Relaxed structures from a DFT study of an O vacancy near the interface of HfO2 on Si(001)

They can include metastable forms and reference structures, such as a clean host or a free molecule. Learned potentials proposed many of the starting structures, and made any amorphous part.

A periodic cell (H4Hf39O89Si104), relaxed in HSE06:
236
Lattice="10.8885 0 0 0 10.8885 0 -0.3885 -0.5417 31.6355" pbc="T T T"
O 1.311 9.34 0.184
O 1.121 4.11 0.27
Si 7.617 8.38 0.393
Si 0.146 10.474 0.409
Si 5.351 10.71 0.445
Si 2.35 3.055 0.514
Si 5.813 4.967 0.725
Si 10.841 5.189 0.661
Si 2.374 8.216 0.711
Si 7.428 3.177 0.763
Si 1.211 1.306 1.69
Si 9.309 9.471 1.698
Si 6.522 1.33 1.861
Si 9.282 4.031 1.941
Si 3.942 4.085 1.893
Si 6.674 6.789 1.901
Si 3.91 9.503 1.891
Si 1.125 6.734 1.981
Si 8.002 -0.027 3.118
Si 10.707 2.6 3.15
Si 2.532 0.014 3.184
Si 5.264 8.12 3.233
Si 10.608 8.143 3.203
Si 5.187 2.655 3.273
Si 2.576 5.424 3.265
Si 8.026 5.471 3.303
Si 9.338 1.298 4.545
Si 1.177 4.008 4.53
Si 1.138 9.515 4.519
Si 6.651 9.509 4.529
Si 3.857 1.313 4.63
Si 6.601 4.057 4.567
Si 3.895 6.793 4.619
Si 9.364 6.8 4.659
Si 5.276 -0.047 5.915
Si 10.684 -0.043 5.923
Si 7.982 2.683 5.898
Si 10.744 5.393 5.924
Si 2.501 8.159 5.913
Si 7.971 8.165 5.947
Si 2.509 2.691 5.954
Si 5.252 5.41 5.95
Si 1.147 1.324 7.286
Si 6.625 1.325 7.283
Si 3.886 4.05 7.311
Si 9.35 4.044 7.257
Si 1.187 6.767 7.302
Si 6.617 6.788 7.285
Si 3.894 9.492 7.263
Si 9.336 9.5 7.314
Si 2.537 -0.031 8.61
Si 10.694 2.696 8.637
Si 8 5.421 8.604
Si 5.239 8.13 8.634
Si 7.974 -0.029 8.669
Si 5.261 2.681 8.651
Si 2.542 5.415 8.681
Si 10.697 8.123 8.655
Si 3.873 1.314 9.996
Si 9.348 1.347 10.006
Si 1.163 4.038 10.023
Si 6.646 4.077 9.965
Si 9.34 6.749 10.012
Si 3.921 6.773 10.03
Si 1.199 9.496 9.978
Si 6.585 9.486 10.009
Si 10.745 -0.013 11.325
Si 8.005 2.748 11.334
Si 7.93 8.083 11.344
Si 5.213 -0.041 11.369
Si 2.528 2.669 11.377
Si 5.293 5.393 11.364
Si 10.708 5.405 11.393
Si 2.549 8.148 11.355
Si 6.57 1.423 12.611
Si 9.34 9.487 12.569
Si 3.923 4.025 12.704
Si 1.229 6.765 12.71
Si 1.182 1.318 12.779
Si 9.353 4.055 12.782
Si 6.613 6.725 12.791
Si 3.869 9.481 12.777
Si 7.977 0.039 13.791
Si 10.676 8.143 13.94
Si 5.259 2.693 14.111
Si 2.635 5.407 14.073
Si 5.209 8.079 14.125
Si 2.53 -0.035 14.178
Si -0.135 2.721 14.152
Si 7.986 5.37 14.188
Si 6.671 9.59 15.136
Si 9.234 1.311 15.282
Si 9.459 6.766 15.396
Si 1.106 9.411 15.411
Si 3.955 1.302 15.542
Si 1.304 4.089 15.496
Si 6.582 4.023 15.581
Si 3.913 6.711 15.613
Si 8.107 8.347 16.419
Si 10.317 10.595 16.549
Si 1.975 7.607 16.63
Si 5.544 -0.013 16.731
Si 0.326 5.859 16.699
Si 7.672 2.292 16.751
Si 2.907 2.961 16.868
Si 5.136 5.201 17.089
O 9.169 9.486 17.189
O 6.627 1.113 17.292
O 6.973 7.665 17.318
O 4.025 4.014 17.542
H 8.369 2.834 17.942
O 10.587 0.412 18.012
H 2.179 8.034 18.031
O 4.999 9.909 17.955
O -0.031 5.41 18.207
O 2.337 2.315 18.253
O 5.726 5.756 18.513
Hf 5.982 8.001 19.031
Hf 9.227 10.23 19.307
Hf 1.001 1.398 19.448
O 7.729 8.968 19.406
O 1.686 10.305 19.536
O 3.918 7.909 19.573
Hf 3.692 10.016 19.708
O 10.577 2.837 19.779
O 8.086 0.893 19.895
O 4.334 1.08 19.943
O 8.59 6.141 19.861
Hf 10.127 4.854 19.964
O 5.979 3.017 20.062
Hf 3.945 3.185 20.216
O 10.118 8.753 20.308
O 2.497 4.581 20.484
Hf 6.845 4.957 20.464
O 5.505 9.746 20.619
O 8.518 3.775 20.657
O 6.529 7.119 20.734
O 10.496 0.381 20.771
Hf 6.249 0.92 20.787
O 2.091 1.993 21.054
O 4.829 5.07 21.06
Hf 3.35 6.633 21.135
Hf 8.391 7.846 21.173
Hf 9.223 2.01 21.381
O 0.357 5.28 21.545
Hf 0.866 9.59 21.473
O 1.531 7.656 21.57
O 2.952 10.087 21.63
O 7.649 9.876 21.886
O 7.333 1.934 22.208
O 4.026 2.91 22.242
Hf 1.678 3.82 22.285
O 4.437 7.684 22.324
O 9.157 6.359 22.43
O 6.918 4.937 22.513
O 5.248 0.485 22.644
O -0.208 2.83 22.556
Hf 3.202 0.878 22.744
Hf 5.721 9.124 22.754
O 3.045 5.468 22.929
O 10.211 8.745 22.853
Hf 0.18 6.779 22.996
Hf 5.017 4.556 23.223
O 7.434 7.957 23.247
O 1.094 -0.224 23.26
O 9.253 0.768 23.406
O 2.047 2.275 23.685
Hf 8.639 9.759 23.713
Hf 7.867 6.01 24.037
Hf 0.222 1.497 24.096
Hf 6.804 1.492 24.126
O 0.891 5.067 24.075
O 1.649 7.754 24.34
O 5.909 3.22 24.403
O 6.706 10.362 24.401
O 3.336 -0.236 24.491
O 5.773 5.991 24.527
O 9.961 6.66 24.843
O 5.004 8.596 24.757
Hf 2.638 6.036 24.95
O 3.686 4.295 25.078
O 8.588 4.425 25.287
Hf 1.681 9.61 25.261
O 5.195 1.308 25.638
O 0.219 2.884 25.552
O 8.875 9.629 25.708
O 0.791 0.445 25.792
O 8.012 1.529 25.791
Hf 10.565 4.835 25.781
O 7.69 7.06 25.846
Hf 4.798 10.265 25.911
Hf 5.715 7.262 26.105
Hf 4.444 3.015 26.346
O 3.684 6.875 26.489
O 1.455 5.692 26.565
Hf 9.448 7.803 26.567
O 0.366 8.759 26.715
O 3.063 9.52 26.788
Hf 7.87 3.284 26.93
O 6.004 4.153 26.905
O 6.243 9.178 27.058
Hf 8.061 -0.132 27.342
O 2.587 2.661 27.291
Hf 0.528 1.871 27.364
O 9.867 3.344 27.505
O 9.945 6.013 27.508
O 9.87 0.518 27.875
O 4.547 0.283 27.964
O 7.177 1.685 28.077
Hf 2.402 6.67 28.133
O 6.13 6.719 28.115
O 8.953 8.918 28.214
O 1.465 0.245 28.587
O 3.721 5.263 28.626
Hf -0.034 9.744 28.701
O 4.789 2.922 28.777
O 7.85 4.339 28.757
Hf 3.137 9.946 28.811
Hf 5.877 4.866 28.891
Hf 10.168 4.694 29.034
O 1.657 8.467 28.986
Hf 2.528 3.599 29.099
O 6.962 -0.477 29.195
O 1.257 5.332 29.216
O 4.355 8.411 29.237
Hf 6.338 8.466 29.181
Hf 5.678 1.148 29.289
O 7.465 7.367 30.503
O 10.224 10.25 30.527
O 4.443 -0.033 30.659
O 2.652 2.404 30.686
O 5.366 4.855 30.805
H 7.267 2.293 30.924
O 9.783 5.147 30.925
H 2.64 7.001 31.191
O 6.067 9.013 31.607

A periodic cell (H8Hf78O179Si208, charge +2), relaxed in HSE06:
473
Lattice="10.8885 10.8885 0 -10.8885 10.8885 0 -0.3885 -0.5417 31.6355" pbc="T T T"
O 1.318 9.347 0.169
O 1.056 14.987 0.21
O 1.33 20.214 0.155
O 1.188 4.122 0.286
Si -3.264 8.349 0.41
Si 7.64 8.371 0.372
Si 0.145 10.469 0.42
Si 5.362 10.686 0.436
Si 0.172 21.355 0.393
Si 2.412 3.062 0.544
Si -5.5 10.707 0.459
Si 2.284 13.937 0.519
Si -0.006 5.177 0.663
Si 2.378 8.218 0.705
Si -5.058 15.849 0.734
Si 5.818 15.829 0.736
Si -0.022 16.13 0.693
Si 2.394 19.098 0.704
Si 7.437 14.05 0.761
Si -3.453 14.064 0.765
Si 1.243 1.298 1.671
Si -1.571 9.454 1.702
Si 9.329 9.469 1.679
Si 1.194 12.187 1.709
Si 6.532 12.198 1.848
Si -1.583 4.018 1.924
Si 3.972 4.093 1.931
Si -4.212 6.768 1.91
Si 6.689 6.793 1.889
Si -6.953 9.492 1.881
Si 3.918 9.496 1.887
Si -4.342 12.216 1.876
Si -1.599 14.943 1.928
Si 3.922 14.955 1.871
Si 1.142 6.734 1.983
Si 1.17 17.631 2.015
Si -0.157 2.59 3.14
Si -2.868 10.854 3.129
Si 8.018 10.85 3.113
Si -5.611 8.112 3.24
Si -0.265 8.138 3.211
Si 5.277 8.118 3.231
Si -8.337 10.894 3.178
Si 2.542 10.901 3.187
Si -0.184 13.506 3.156
Si -0.267 19.036 3.207
Si 2.591 5.431 3.281
Si -2.842 5.454 3.298
Si -5.674 13.541 3.295
Si 5.186 13.529 3.255
Si 2.603 16.3 3.286
Si -2.856 16.365 3.307
Si 1.191 4.003 4.527
Si -4.224 9.502 4.533
Si 1.15 9.514 4.522
Si 6.665 9.505 4.526
Si 9.358 12.18 4.535
Si 1.188 14.894 4.538
Si 1.154 20.405 4.518
Si 3.912 6.798 4.629
Si -7.019 12.195 4.633
Si -1.539 12.189 4.55
Si 3.866 12.199 4.632
Si -4.268 14.948 4.581
Si 6.608 14.934 4.552
Si 3.918 17.675 4.633
Si -1.514 6.79 4.659
Si -1.512 17.69 4.661
Si -0.132 5.385 5.926
Si 2.514 8.162 5.921
Si -5.6 10.835 5.921
Si -0.189 10.847 5.928
Si 5.29 10.837 5.915
Si 10.699 10.843 5.925
Si -2.892 13.571 5.912
Si 7.993 13.564 5.89
Si -0.134 16.281 5.931
Si 2.512 19.043 5.916
Si 2.52 2.687 5.957
Si 5.266 5.41 5.96
Si -2.905 8.158 5.951
Si 7.981 8.164 5.952
Si 2.519 13.576 5.962
Si 5.275 16.287 5.956
Si 1.158 1.322 7.289
Si -1.53 4.038 7.253
Si 3.896 4.048 7.313
Si -4.256 6.782 7.29
Si 1.199 6.764 7.3
Si 6.63 6.788 7.293
Si -6.983 9.487 7.267
Si -1.54 9.498 7.312
Si 3.908 9.493 7.269
Si 9.349 9.499 7.314
Si -4.254 12.21 7.287
Si 1.161 12.21 7.294
Si 6.638 12.21 7.28
Si -1.523 14.931 7.266
Si 3.899 14.935 7.313
Si 1.199 17.654 7.305
Si -0.187 2.693 8.641
Si -2.874 5.416 8.61
Si -5.638 8.124 8.64
Si 5.25 8.129 8.643
Si -8.341 10.854 8.614
Si 2.551 10.856 8.619
Si -0.181 13.583 8.648
Si -2.876 16.309 8.612
Si 2.552 5.414 8.684
Si -0.179 8.122 8.656
Si -2.902 10.857 8.673
Si 7.986 10.858 8.672
Si -5.617 13.567 8.656
Si 5.275 13.565 8.653
Si 2.555 16.302 8.685
Si -0.18 19.011 8.66
Si -1.533 1.346 10.01
Si 1.171 4.038 10.023
Si -4.234 4.074 9.968
Si -1.535 6.747 10.012
Si -6.958 6.77 10.035
Si 3.929 6.771 10.034
Si -9.68 9.494 9.982
Si -4.292 9.484 10.01
Si 1.21 9.493 9.981
Si 6.597 9.487 10.012
Si -7.006 12.201 9.998
Si -1.531 12.234 10.011
Si 3.886 12.203 10.001
Si 1.177 14.927 10.028
Si -4.234 14.964 9.969
Si -1.536 17.638 10.016
Si -0.137 -0.014 11.33
Si -2.877 2.746 11.342
Si -2.945 8.081 11.346
Si 7.943 8.084 11.348
Si -0.134 10.873 11.33
Si -2.875 13.635 11.341
Si 2.536 2.668 11.38
Si -5.586 5.388 11.372
Si -0.17 5.405 11.398
Si 5.301 5.39 11.371
Si -8.329 8.146 11.362
Si 2.559 8.147 11.362
Si -5.666 10.846 11.372
Si 5.224 10.848 11.375
Si 2.541 13.557 11.385
Si -0.168 16.294 11.4
Si -1.537 9.484 12.572
Si 9.35 9.486 12.575
Si -4.311 12.309 12.614
Si 6.576 12.311 12.619
Si 3.931 4.021 12.706
Si 1.24 6.762 12.715
Si 3.934 14.909 12.712
Si 1.242 17.65 12.718
Si 1.19 1.318 12.779
Si -1.527 4.055 12.785
Si -4.265 6.724 12.791
Si 6.623 6.726 12.792
Si -7.009 9.482 12.781
Si 3.879 9.483 12.782
Si 1.192 12.206 12.782
Si -1.524 14.943 12.785
Si -2.903 10.925 13.792
Si 7.983 10.926 13.798
Si -0.2 8.143 13.942
Si -0.199 19.034 13.942
Si 2.643 5.401 14.081
Si -5.669 8.078 14.129
Si 5.219 8.079 14.13
Si -5.623 13.578 14.117
Si 5.266 13.578 14.126
Si 2.647 16.289 14.087
Si -0.128 2.72 14.157
Si -2.894 5.369 14.193
Si -8.35 10.857 14.182
Si 2.54 10.856 14.187
Si -0.126 13.609 14.159
Si -2.893 16.259 14.191
Si -4.213 9.591 15.138
Si 6.673 9.592 15.143
Si -1.649 1.315 15.285
Si -1.649 12.203 15.281
Si -1.423 6.768 15.393
Si -9.774 9.419 15.413
Si 1.115 9.415 15.413
Si -1.422 17.658 15.391
Si 1.305 4.09 15.504
Si -6.93 12.192 15.549
Si 1.308 14.977 15.511
Si -4.296 4.023 15.589
Si -6.962 6.713 15.621
Si 3.921 6.712 15.615
Si 3.959 12.19 15.559
Si -4.298 14.911 15.58
Si -2.776 8.348 16.419
Si 8.116 8.35 16.419
Si -0.566 10.597 16.546
Si 1.983 7.611 16.634
Si 10.32 10.598 16.551
Si 1.987 18.505 16.63
Si 0.329 5.865 16.7
Si -5.336 10.877 16.734
Si 5.553 10.876 16.744
Si 0.335 16.759 16.695
Si -3.211 13.179 16.752
Si 7.679 13.178 16.76
Si 2.914 2.968 16.878
Si 2.918 13.857 16.892
Si 5.144 5.199 17.09
Si 5.149 16.089 17.101
O -1.716 9.491 17.198
O 9.171 9.492 17.201
O -3.9 7.662 17.331
O 6.993 7.657 17.327
O -4.255 12.001 17.303
O 6.636 11.998 17.313
O 4.037 4.014 17.571
O 4.041 14.904 17.582
H -2.512 13.721 17.942
O -0.304 0.421 18.019
H -2.512 2.829 17.954
H 2.19 8.038 18.035
O -5.878 9.908 17.965
O 5.01 9.909 17.979
O -0.293 11.305 18.015
H 2.182 18.933 18.033
O -0.039 5.421 18.21
O -0.022 16.323 18.211
O 2.352 2.336 18.279
O 2.366 13.228 18.303
O -5.147 5.755 18.531
O 5.735 5.759 18.517
Hf -4.904 8.008 19.023
Hf 5.978 8.011 19.01
Hf -1.664 10.23 19.296
Hf 9.214 10.245 19.306
Hf 0.987 1.41 19.44
O -3.165 8.976 19.42
O 7.711 8.988 19.413
Hf 0.992 12.287 19.445
O -9.208 10.317 19.542
O -6.972 7.913 19.574
O 3.915 7.916 19.588
O 1.679 10.309 19.551
Hf -7.201 10.02 19.697
Hf 3.685 10.017 19.718
O -0.323 2.848 19.788
O -0.311 13.737 19.772
O -2.312 6.156 19.867
O -2.813 11.78 19.886
O 8.074 11.797 19.915
O -6.571 11.975 19.949
Hf -0.758 15.76 19.949
O -2.293 17.052 19.868
Hf -0.776 4.865 19.954
O 4.314 11.976 19.96
O -4.924 13.915 20.04
O 5.954 13.912 20.075
Hf -6.958 14.086 20.171
Hf 3.919 14.077 20.182
O -0.776 8.759 20.311
O -0.784 19.66 20.314
Hf -4.061 15.864 20.434
O 2.492 4.6 20.48
Hf -4.062 4.972 20.453
O 2.48 15.477 20.489
O -5.394 9.759 20.624
O -2.385 14.678 20.604
O -2.392 3.788 20.656
O -4.372 7.133 20.748
O 6.517 7.133 20.724
O 5.485 9.768 20.65
O -0.398 0.396 20.776
O -0.407 11.282 20.775
Hf -4.656 11.829 20.773
Hf 6.232 11.83 20.793
O 2.085 2.009 21.046
O 4.825 5.08 21.052
Hf 3.347 6.637 21.136
O 2.067 12.884 21.071
O 4.81 15.971 21.058
Hf 3.339 17.537 21.12
Hf -2.507 7.854 21.173
Hf -2.509 18.734 21.16
Hf -1.692 12.922 21.326
Hf -1.675 2.028 21.382
O 0.344 5.295 21.536
Hf -10.026 9.607 21.463
Hf 0.849 9.59 21.472
O 1.523 7.662 21.587
O -7.935 10.096 21.629
O 2.932 10.101 21.648
O 0.347 16.167 21.554
O 1.517 18.552 21.564
O -3.254 9.873 21.904
O 7.633 9.894 21.885
O -3.56 12.849 22.182
O 7.31 12.849 22.225
O -6.848 13.803 22.213
O 3.99 13.821 22.247
Hf 1.674 3.83 22.263
O -6.471 7.691 22.327
O 4.432 7.682 22.337
Hf 1.672 14.71 22.279
O -1.755 6.356 22.44
O -1.732 17.256 22.44
O -4.006 4.931 22.525
O -0.242 13.722 22.544
O -3.965 15.846 22.497
O -0.21 2.85 22.552
O -5.622 11.393 22.642
Hf -5.187 9.133 22.738
Hf 5.712 9.126 22.745
O 5.224 11.41 22.663
Hf -7.667 11.795 22.711
Hf 3.179 11.784 22.745
O 3.052 5.45 22.935
O -0.702 8.74 22.859
O 3.037 16.373 22.933
O -0.681 19.639 22.863
Hf 0.162 6.775 22.994
Hf 0.175 17.676 22.985
O 7.425 7.956 23.236
Hf -5.857 15.431 23.204
Hf 4.985 15.462 23.2
O -3.483 7.96 23.266
O -9.794 10.665 23.265
O 1.046 10.656 23.276
O -1.712 11.664 23.449
O 9.262 11.681 23.382
O 2.06 2.287 23.662
Hf -2.275 9.736 23.729
Hf 8.636 9.796 23.672
O 2.004 13.167 23.704
Hf -3.052 6.015 24.029
Hf 0.161 12.392 24.044
Hf -3.025 16.906 24.035
Hf 0.236 1.517 24.074
O 0.884 5.071 24.066
Hf -4.05 12.386 24.108
Hf 6.754 12.388 24.116
O 0.898 15.952 24.09
O 1.657 7.745 24.344
O 1.651 18.655 24.332
O -4.212 10.368 24.425
O 6.699 10.38 24.389
O -4.935 14.112 24.372
O -5.174 5.991 24.546
O 5.78 5.984 24.534
O -7.536 10.684 24.475
O 3.297 10.66 24.504
O 5.83 14.125 24.476
O -5.909 8.586 24.768
O 4.99 8.615 24.756
O -0.921 17.532 24.846
Hf 2.638 6.002 24.945
O -0.94 6.668 24.852
Hf 2.652 16.97 24.94
O 3.72 4.285 25.108
O 3.612 15.177 25.1
O -2.326 4.428 25.244
Hf -9.195 9.639 25.22
Hf 1.672 9.569 25.242
O -2.273 15.329 25.403
O 0.273 2.889 25.538
O -5.672 12.22 25.644
O 5.165 12.191 25.649
O 0.066 13.733 25.567
O -2.038 9.618 25.728
O 8.859 9.685 25.68
Hf -0.339 4.832 25.776
O -10.104 11.342 25.782
O 0.755 11.33 25.769
O -2.875 12.419 25.841
O 7.988 12.437 25.768
Hf -0.282 15.743 25.784
O -3.2 17.989 25.818
O -3.22 7.047 25.853
Hf -6.067 10.283 25.886
Hf 4.769 10.264 25.918
Hf -5.186 7.275 26.12
Hf 5.712 7.277 26.083
Hf 4.505 13.95 26.285
Hf -6.417 13.897 26.38
O -7.219 6.851 26.55
O 3.69 6.868 26.474
O 1.435 16.623 26.544
Hf -1.443 18.77 26.493
O 1.45 5.69 26.559
Hf -1.454 7.782 26.574
O 0.353 8.764 26.71
O 0.361 19.692 26.668
O -7.806 9.521 26.755
O 3.042 9.526 26.799
Hf -3.002 3.293 26.891
O -4.878 4.195 26.939
O -4.784 14.958 26.94
Hf -2.927 14.129 26.99
O -4.637 9.201 27.064
O 6.232 9.199 27.058
Hf 0.549 1.846 27.344
O 2.583 2.688 27.329
Hf 8.053 10.775 27.317
Hf 0.56 12.598 27.266
O -1.04 3.414 27.375
Hf -2.856 10.736 27.357
O 2.442 13.618 27.432
O -0.942 6.017 27.528
O -0.955 17.028 27.536
O -1.022 0.522 27.849
O -0.802 14.229 27.797
O -1.016 11.381 27.866
O -6.34 11.188 27.968
O 4.526 11.2 27.984
O -4.718 6.746 28.132
Hf 2.408 6.694 28.118
O 6.138 6.715 28.096
O 7.159 12.592 28.057
Hf 2.353 17.486 28.141
O -1.943 8.909 28.236
O 8.938 8.935 28.178
O -3.665 12.594 28.162
O 3.756 5.275 28.625
O -9.414 11.095 28.554
O 1.448 11.148 28.57
Hf -0.055 9.715 28.723
O 3.787 16.228 28.725
Hf -0.041 20.627 28.678
O -2.98 4.334 28.771
Hf -7.74 9.908 28.755
Hf 3.145 9.944 28.838
O -6.106 13.827 28.776
O 4.802 13.842 28.806
O -2.974 15.311 28.792
Hf -4.9 4.921 28.926
O -9.242 8.394 28.932
Hf -5.05 15.769 28.887
Hf -0.687 4.653 29.04
O 1.652 8.481 28.985
O 0.613 2.991 29.077
Hf 2.577 3.607 29.149
Hf -0.987 15.811 29.064
O 1.244 15.89 29.088
O 1.303 5.378 29.193
O 4.353 8.401 29.198
Hf -4.533 8.478 29.227
Hf 6.347 8.463 29.172
O -3.926 10.421 29.208
O 6.966 10.419 29.191
Hf 2.823 14.51 29.167
O -6.505 8.437 29.267
Hf -5.22 12.033 29.322
Hf 5.711 12.016 29.302
O -3.441 7.306 30.517
O 7.492 7.357 30.471
O 10.242 10.23 30.505
O -0.658 10.268 30.534
O 4.438 10.835 30.645
O -6.396 10.873 30.68
O 2.532 13.24 30.655
O -5.529 4.804 30.802
O -8.085 13.333 30.752
O -5.487 15.731 30.799
O -1.06 5.132 30.915
H -3.636 13.185 30.918
H 7.244 13.183 30.905
O -1.026 16.241 30.98
H 2.641 7.009 31.179
H 2.629 17.859 31.174
O -4.786 9.007 31.594
O 6.072 8.99 31.555
